Relaxed structures: BiLuO3/La0.5Bi0.5In0.5Y0.5O3 on La0.5Bi0.5In0.5Y0.5O3(001)

Each layer is strained to the substrate's lattice, and an alloy is one ordered cell. In a superlattice, the layers' middles were held while the interfaces relaxed.

Bulk BiLuO3, strained in its (001) plane, started from a⁻a⁻c⁺ tilts (BiLuO3), relaxed in r2SCAN:
{"group": "Pnma", "cell": {"a": 5.901, "b": 8.267, "c": 5.901}, "sites": [["Bi", "4c", 0.0321, 0.75, 0.4918], ["Lu", "4a", 0, 0, 0], ["O", "4c", 0.0407, 0.25, 0.1389], ["O", "8d", 0.1818, 0.0643, 0.6759]]}

Bulk BiLuO3, strained in its (001) plane, started from a⁻a⁻c⁻ tilts (BiLuO3), relaxed in r2SCAN:
{"group": "C2/c", "cell": {"a": 10.275, "b": 5.901, "c": 5.901, "beta": 125.05}, "sites": [["Bi", "4e", 0, 0.2113, 0.75], ["Lu", "4d", 0.25, 0.25, 0.5], ["O", "4e", 0, 0.3859, 0.25], ["O", "8f", 0.1687, 0.0001, 0.1686]]}

A superlattice of the two layers (17 Bi, 6 In, 7 La, 11 Lu, 72 O and 7 Y atoms), relaxed in r2SCAN:
120
Lattice="5.901 0 0 0 5.901 0 0.0461 0.1688 49.9072" pbc="T T T"
Y 2.959 2.985 0.006
O 3.949 0.997 0.469
O 4.926 3.982 0.539
O 0.838 0.257 2.075
Bi 5.859 2.742 2.106
O 2.112 3.185 2.11
Bi 2.998 5.721 2.065
O 3.995 1.079 3.59
O 4.878 4.015 3.624
Lu 0.008 5.897 4.138
Lu 2.952 2.952 4.151
O 1.042 1.874 4.678
O 1.912 4.827 4.682
Bi 2.901 0.191 6.21
O 3.772 2.712 6.209
Bi 0.05 3.144 6.206
O 5.082 5.666 6.201
O 1.038 1.878 7.735
O 1.912 4.828 7.735
Lu 2.95 2.95 8.267
Lu 5.901 5.901 8.267
O 3.989 1.073 8.798
O 4.863 4.023 8.798
O 0.819 0.24 10.333
Bi 5.853 2.761 10.333
O 2.131 3.191 10.333
Bi 2.999 5.712 10.333
O 3.989 1.073 11.869
O 4.863 4.023 11.869
Lu 2.951 2.95 12.4
Lu 5.901 5.901 12.4
O 1.038 1.878 12.931
O 1.912 4.828 12.931
Bi 2.902 0.189 14.467
O 3.77 2.71 14.467
Bi 0.048 3.14 14.467
O 5.082 5.661 14.467
O 1.042 1.875 15.997
O 1.913 4.826 15.995
Lu 2.954 2.952 16.529
Lu 5.905 5.899 16.535
O 4.001 1.082 17.093
O 4.881 4.012 17.053
O 0.825 0.258 18.597
Bi 5.854 2.753 18.583
O 2.125 3.174 18.578
Bi 2.991 5.724 18.627
O 4.876 3.998 20.144
O 3.951 1.027 20.209
Lu 2.945 2.98 20.639
Lu 5.917 5.879 20.691
O 1.857 4.775 21.17
O 1.136 1.809 21.274
O 3.75 2.666 22.708
Bi 0.072 3.128 22.731
La 2.908 0.263 22.773
O 5.214 5.67 22.759
O 1.093 1.83 24.236
O 1.866 4.854 24.421
Y 2.955 2.965 24.833
In 5.903 5.922 24.828
O 4.039 1.075 25.269
O 4.831 4.099 25.407
O 0.69 0.287 26.881
Bi 5.831 2.81 26.901
La 2.978 5.669 26.939
O 2.149 3.246 26.953
O 4.752 4.1 28.375
O 3.976 1.145 28.601
In 2.961 2.991 29.01
Y 5.909 5.945 29.009
O 1.944 4.84 29.413
O 1.17 1.883 29.643
La 2.935 0.313 31.078
O 3.774 2.733 31.067
Bi 0.092 3.18 31.115
O 5.223 5.703 31.138
O 1.088 1.89 32.603
O 1.877 4.899 32.737
Y 2.968 3.015 33.185
In 5.919 5.966 33.185
O 4.059 1.132 33.633
O 4.848 4.141 33.766
O 0.711 0.328 35.235
Bi 5.844 2.854 35.258
O 2.162 3.299 35.304
La 3 5.72 35.294
O 4.765 4.151 36.73
O 3.992 1.193 36.959
In 2.975 3.041 37.365
Y 5.926 5.992 37.365
O 1.959 4.889 37.772
O 1.186 1.932 38
La 2.951 0.363 39.437
O 3.788 2.783 39.427
Bi 0.106 3.229 39.473
O 5.24 5.754 39.496
O 1.102 1.943 40.962
O 1.893 4.952 41.095
Y 2.984 3.068 41.539
In 5.93 6.018 41.537
O 4.067 1.18 41.981
O 4.87 4.187 42.109
O 0.718 0.386 43.579
Bi 5.866 2.909 43.604
La 3.003 5.774 43.638
O 2.178 3.354 43.652
O 4.775 4.21 45.068
O 3.997 1.248 45.305
In 3 3.102 45.718
Y 5.929 6.047 45.706
O 1.961 4.94 46.101
O 1.212 1.981 46.334
La 2.953 0.441 47.746
O 3.822 2.83 47.793
Bi 0.154 3.282 47.819
O 5.23 5.828 47.833
O 1.156 1.967 49.276
O 1.873 4.944 49.333
Lu 0.058 6.038 49.88
